Relaxed structures from a DFT study of HCl adsorbed on InP(100)-(2×2), ending in P dimers with one H each

They can include metastable forms and reference structures, such as a clean host or a free molecule. Learned potentials proposed many of the starting structures, and made any amorphous part.

A slab (ClH9In32P40), relaxed in r2SCAN+rVV10 with the first 36 atoms held:
82
Lattice="11.7716 0 0 0 11.7716 0 0 0 31" pbc="T T F"
H 9.888 3.954 5
H 4.827 4.875 5
H 4.002 9.84 5
H 10.713 10.761 5
P 0.841 0.858 5.992
P 7.988 2.084 5.992
P 6.727 6.744 5.992
P 2.102 7.97 5.992
P 9.548 3.659 6.342
P 5.167 5.169 6.342
P 3.662 9.545 6.342
P 11.052 11.055 6.342
In 8.865 0.208 7.516
In 11.735 2.735 7.516
In 6.096 2.969 7.502
In 8.619 5.86 7.502
In 2.979 6.093 7.516
In 5.849 8.621 7.516
In 0.21 8.854 7.502
In 2.733 11.746 7.502
P 4.414 1.472 8.81
P 10.3 7.357 8.81
P 1.472 4.414 8.851
P 7.357 10.3 8.851
P 7.357 4.414 9.139
P 1.472 10.3 9.139
P 10.3 1.472 9.177
P 4.414 7.357 9.177
In 0 0 10.48
In 5.886 0 10.48
In 2.943 2.943 10.48
In 8.829 2.943 10.48
In 0 5.886 10.48
In 5.886 5.886 10.48
In 2.943 8.829 10.48
In 8.829 8.829 10.48
P 4.468 4.343 11.946
P 10.25 4.483 11.945
P 10.355 10.231 11.95
P 4.359 10.373 11.946
P 1.542 1.416 11.96
P 7.288 1.523 11.954
P 7.43 7.303 11.957
P 1.398 7.413 11.954
In 2.928 5.863 13.241
In 5.895 8.851 13.242
In 0.006 2.96 13.253
In 8.825 11.757 13.251
In 2.97 0.006 13.597
In 5.861 2.931 13.586
In 8.858 5.888 13.588
In 11.748 8.823 13.594
P 10.285 1.487 14.626
P 4.404 7.364 14.6
P 1.472 4.413 14.664
P 7.356 10.303 14.66
P 7.362 4.405 15.117
P 1.47 10.302 15.14
P 4.419 1.47 15.187
P 10.31 7.349 15.182
In 11.704 0.264 16.336
In 5.806 6.107 16.296
In 3.006 8.568 16.339
In 8.891 2.711 16.375
In 2.694 3.008 16.382
In 0.256 5.81 16.392
In 8.61 8.911 16.359
In 6.15 11.712 16.384
P 11.053 3.654 17.548
P 3.677 5.172 17.527
P 5.157 9.544 17.533
P 9.559 11.066 17.533
P 6.718 7.974 17.811
P 7.997 0.853 17.907
P 0.841 2.088 17.893
P 2.119 6.734 17.895
H 10.715 3.968 18.884
H 4.049 4.868 18.858
H 4.837 9.831 18.881
H 9.904 10.738 18.866
H 7.242 6.21 19.042
Cl 7.662 4.965 19.227

A slab (ClH9In32P40), relaxed in r2SCAN+rVV10 with the first 36 atoms held:
82
Lattice="11.7716 0 0 0 11.7716 0 0 0 31" pbc="T T F"
H 9.888 3.954 5
H 4.827 4.875 5
H 4.002 9.84 5
H 10.713 10.761 5
P 0.841 0.858 5.992
P 7.988 2.084 5.992
P 6.727 6.744 5.992
P 2.102 7.97 5.992
P 9.548 3.659 6.342
P 5.167 5.169 6.342
P 3.662 9.545 6.342
P 11.052 11.055 6.342
In 8.865 0.208 7.516
In 11.735 2.735 7.516
In 6.096 2.969 7.502
In 8.619 5.86 7.502
In 2.979 6.093 7.516
In 5.849 8.621 7.516
In 0.21 8.854 7.502
In 2.733 11.746 7.502
P 4.414 1.472 8.81
P 10.3 7.357 8.81
P 1.472 4.414 8.851
P 7.357 10.3 8.851
P 7.357 4.414 9.139
P 1.472 10.3 9.139
P 10.3 1.472 9.177
P 4.414 7.357 9.177
In 0 0 10.48
In 5.886 0 10.48
In 2.943 2.943 10.48
In 8.829 2.943 10.48
In 0 5.886 10.48
In 5.886 5.886 10.48
In 2.943 8.829 10.48
In 8.829 8.829 10.48
P 4.465 4.346 11.945
P 10.247 4.486 11.946
P 10.357 10.226 11.946
P 4.361 10.369 11.949
P 1.546 1.415 11.954
P 7.286 1.526 11.957
P 7.427 7.306 11.954
P 1.402 7.412 11.96
In 0.016 2.966 13.241
In 8.821 11.748 13.241
In 2.939 5.869 13.253
In 5.89 8.843 13.251
In 2.968 0.005 13.594
In 5.858 2.94 13.587
In 8.856 5.899 13.586
In 11.746 8.823 13.597
P 10.314 1.462 14.599
P 4.431 7.341 14.627
P 1.472 4.417 14.664
P 7.359 10.298 14.66
P 7.355 4.423 15.115
P 1.476 10.297 15.141
P 4.406 1.48 15.182
P 10.298 7.36 15.188
In 11.712 0.259 16.339
In 8.913 2.721 16.294
In 3.014 8.564 16.337
In 2.689 3.019 16.39
In 0.251 5.822 16.382
In 5.827 6.117 16.374
In 8.567 8.889 16.384
In 6.106 11.69 16.359
P 11.041 3.656 17.524
P 3.666 5.174 17.547
P 5.158 9.535 17.534
P 9.561 11.057 17.534
P 7.999 0.856 17.811
P 0.828 2.095 17.894
P 2.106 6.739 17.894
P 6.72 7.977 17.907
H 10.667 3.959 18.855
H 4.005 4.858 18.882
H 4.814 9.863 18.867
H 9.879 10.768 18.883
H 7.506 2.632 19.04
Cl 7.107 3.885 19.223

A slab (ClH9In32P40), relaxed in r2SCAN+rVV10 with the first 36 atoms held:
82
Lattice="11.7716 0 0 0 11.7716 0 0 0 31" pbc="T T F"
H 9.888 3.954 5
H 4.827 4.875 5
H 4.002 9.84 5
H 10.713 10.761 5
P 0.841 0.858 5.992
P 7.988 2.084 5.992
P 6.727 6.744 5.992
P 2.102 7.97 5.992
P 9.548 3.659 6.342
P 5.167 5.169 6.342
P 3.662 9.545 6.342
P 11.052 11.055 6.342
In 8.865 0.208 7.516
In 11.735 2.735 7.516
In 6.096 2.969 7.502
In 8.619 5.86 7.502
In 2.979 6.093 7.516
In 5.849 8.621 7.516
In 0.21 8.854 7.502
In 2.733 11.746 7.502
P 4.414 1.472 8.81
P 10.3 7.357 8.81
P 1.472 4.414 8.851
P 7.357 10.3 8.851
P 7.357 4.414 9.139
P 1.472 10.3 9.139
P 10.3 1.472 9.177
P 4.414 7.357 9.177
In 0 0 10.48
In 5.886 0 10.48
In 2.943 2.943 10.48
In 8.829 2.943 10.48
In 0 5.886 10.48
In 5.886 5.886 10.48
In 2.943 8.829 10.48
In 8.829 8.829 10.48
P 4.469 4.344 11.948
P 10.247 4.484 11.947
P 10.355 10.23 11.948
P 4.361 10.37 11.945
P 1.541 1.418 11.96
P 7.287 1.527 11.953
P 7.431 7.3 11.96
P 1.4 7.411 11.953
In 2.927 5.861 13.245
In 5.895 8.849 13.243
In 8.825 11.759 13.245
In 0.007 2.964 13.254
In 2.971 0.005 13.591
In 5.867 2.938 13.589
In 8.859 5.889 13.597
In 11.743 8.814 13.589
P 10.29 1.483 14.623
P 4.408 7.358 14.605
P 1.46 4.424 14.671
P 7.357 10.307 14.654
P 7.367 4.404 15.138
P 1.469 10.294 15.126
P 4.421 1.474 15.175
P 10.311 7.347 15.188
In 11.706 0.247 16.326
In 5.801 6.107 16.312
In 2.995 8.564 16.332
In 8.911 2.703 16.38
In 2.695 3.005 16.365
In 0.243 5.806 16.42
In 8.606 8.91 16.353
In 6.153 11.723 16.372
P 3.668 5.165 17.529
P 5.129 9.575 17.519
P 9.561 11.058 17.529
P 11.081 3.623 17.562
P 6.687 8.007 17.79
P 8.001 0.846 17.904
P 0.867 2.055 17.88
P 2.119 6.736 17.903
H 10.76 3.91 18.907
H 4.032 4.854 18.861
H 4.812 9.858 18.869
H 9.906 10.728 18.861
H 7.856 6.807 19.023
Cl 8.793 5.861 19.171
